Relaxed structures from a DFT study of these cases:
- solid Zn(C8H11N2)(tBu) (C8H11N2 has SMILES CC(C)N=Cc1ccc[n-]1); molecular crystal, 4 formula units per primitive cell
- gaseous Zn(C8H11N2)(tBu) (C8H11N2 has SMILES CC(C)N=Cc1ccc[n-]1); 4 formula units per primitive cell

They can include metastable forms, forms that only their symmetry keeps from distorting, and reference structures, such as a clean host or a free molecule. Many lattices were held, and may come from another functional.

The crystal (ZnC12H20N2), relaxed in rev-vdW-DF2 with the lattice free:
{"group": "P2_1/c", "cell": {"a": 12.806, "b": 8.752, "c": 11.813, "beta": 107.03}, "sites": [["C", "4e", 0.0051, 0.0284, 0.1622], ["C", "4e", 0.0315, 0.2192, 0.0527], ["C", "4e", 0.0694, 0.7476, 0.4267], ["C", "4e", 0.0872, 0.6245, 0.3572], ["C", "4e", 0.09, 0.2039, 0.4838], ["C", "4e", 0.2454, 0.1863, 0.4089], ["C", "4e", 0.2699, 0.203, 0.8198], ["C", "4e", 0.3041, 0.729, 0.7052], ["C", "4e", 0.3366, 0.6122, 0.6248], ["C", "4e", 0.3498, 0.1266, 0.498], ["C", "4e", 0.3689, 0.6969, 0.5269], ["C", "4e", 0.4371, 0.5238, 0.6983], ["H", "4e", 0.0213, 0.5786, 0.7117], ["H", "4e", 0.0582, 0.0961, 0.4384], ["H", "4e", 0.1234, 0.6559, 0.9596], ["H", "4e", 0.1548, 0.6108, 0.3197], ["H", "4e", 0.1938, 0.1614, 0.7566], ["H", "4e", 0.1979, 0.0885, 0.36], ["H", "4e", 0.2329, 0.7017, 0.1567], ["H", "4e", 0.2831, 0.6732, 0.7795], ["H", "4e", 0.3018, 0.7331, 0.9714], ["H", "4e", 0.317, 0.1042, 0.8661], ["H", "4e", 0.3188, 0.2405, 0.2692], ["H", "4e", 0.3305, 0.05, 0.5631], ["H", "4e", 0.3724, 0.6908, 0.2444], ["H", "4e", 0.3956, 0.6182, 0.4677], ["H", "4e", 0.3991, 0.2224, 0.5463], ["H", "4e", 0.3998, 0.0627, 0.4526], ["H", "4e", 0.4222, 0.0381, 0.2734], ["H", "4e", 0.4382, 0.7245, 0.0662], ["H", "4e", 0.4658, 0.0602, 0.1443], ["H", "4e", 0.494, 0.1037, 0.7639], ["N", "4e", 0.076, 0.085, 0.108], ["N", "4e", 0.1797, 0.2356, 0.9737], ["Zn", "4e", 0.2101, 0.027, 0.0617]]}

A free molecule (12 C, 20 H, 2 N and 1 Zn atoms), relaxed in rev-vdW-DF2:
35
pbc="F F F"
H 1.054 -3.886 -3.894
H -1.469 -2.865 -3.888
H 2.377 -2.637 -1.866
H -2.711 -0.828 -2.132
H -3.243 -0.676 1.277
H -3.648 1.003 1.733
H -1.989 0.39 1.965
H -1.105 2.377 0.544
H -2.775 2.952 0.305
H -1.734 2.616 -1.108
H 3.494 -0.593 0.558
H 2.624 -1.389 1.891
H 3.638 0.038 2.217
H 1.735 1.201 3.337
H 0.645 -0.176 3.043
H 0.181 1.46 2.511
H 2.949 2.328 1.46
H 1.434 2.595 0.565
H 2.797 1.76 -0.22
H -3.388 0.768 -0.753
C 0.651 -3.133 -3.222
C -0.651 -2.607 -3.22
C 1.344 -2.495 -2.178
C -0.694 -1.67 -2.171
C -1.712 -0.821 -1.668
N 0.538 -1.613 -1.542
N -1.454 -0.034 -0.656
Zn 0.525 -0.285 -0.075
C -2.868 0.357 1.301
C -1.998 2.282 -0.093
C 2.931 -0.41 1.488
C 1.028 0.759 2.603
C 2.249 1.87 0.73
C -2.491 0.834 -0.104
C 1.735 0.525 1.263

A free molecule (12 C, 20 H, 2 N and 1 Zn atoms), relaxed in rev-vdW-DF2:
35
pbc="F F F"
H 4.171 -1.154 -3.554
H 3.291 1.422 -3.555
H 2.667 -2.464 -1.698
H 1.165 2.723 -1.954
H -2.398 1.922 -1.314
H -2.825 2.924 0.102
H -2.368 1.215 0.324
H -0.501 1.936 1.982
H -0.992 3.635 1.754
H 0.701 3.148 1.461
H 1.083 -2.702 1.964
H 0.404 -3.522 0.537
H -0.404 -3.672 2.118
H -2.697 -1.351 0.253
H -2.575 -2.891 1.136
H -1.829 -2.727 -0.472
H -1.616 -1.75 3.147
H -1.736 -0.174 2.331
H -0.181 -0.703 3.024
H -0.511 3.449 -0.701
C 3.381 -0.729 -2.941
C 2.928 0.6 -2.942
C 2.611 -1.416 -1.986
C 1.899 0.664 -1.984
C 1.061 1.713 -1.527
N 1.718 -0.58 -1.406
N 0.171 1.47 -0.601
Zn 0.264 -0.535 -0.064
C -2.159 2.126 -0.26
C -0.349 2.833 1.362
C 0.142 -2.969 1.454
C -2.021 -2.193 0.474
C -1.076 -1.046 2.479
C -0.694 2.535 -0.1
C -0.724 -1.737 1.157
